Relaxed structures: NaZnHBr2

In NaZnHBr2 at 5 GPa, every Zn atom was replaced by Mg, Cu, Cd or Hg. Each began in the structure of NaZnHBr2, and the atoms and the lattice relaxed at 5 GPa within its symmetry.

NaMgHBr2 (Pmmm), at 5 GPa, relaxed in PBE (GPAW):
{"group": "Pmmm", "cell": {"a": 3.596, "b": 3.644, "c": 7.278}, "sites": [["Br", "2s", 0.5, 0, 0.2696], ["H", "1e", 0, 0.5, 0], ["Mg", "1f", 0.5, 0.5, 0], ["Na", "1g", 0, 0.5, 0.5]]}

NaCuHBr2 (Pmmm), at 5 GPa, relaxed in PBE (GPAW):
{"group": "Pmmm", "cell": {"a": 3.42, "b": 3.598, "c": 7.016}, "sites": [["Br", "2s", 0.5, 0, 0.259], ["Cu", "1f", 0.5, 0.5, 0], ["H", "1e", 0, 0.5, 0], ["Na", "1g", 0, 0.5, 0.5]]}

NaCdHBr2 (Pmmm), at 5 GPa, relaxed in PBE (GPAW):
{"group": "Pmmm", "cell": {"a": 3.609, "b": 3.688, "c": 7.678}, "sites": [["Br", "2s", 0.5, 0, 0.2827], ["Cd", "1f", 0.5, 0.5, 0], ["H", "1e", 0, 0.5, 0], ["Na", "1g", 0, 0.5, 0.5]]}

NaHgHBr2 (Pmmm), at 5 GPa, relaxed in PBE (GPAW):
{"group": "Pmmm", "cell": {"a": 3.582, "b": 3.694, "c": 7.892}, "sites": [["Br", "2s", 0.5, 0, 0.2892], ["H", "1e", 0, 0.5, 0], ["Hg", "1f", 0.5, 0.5, 0], ["Na", "1g", 0, 0.5, 0.5]]}
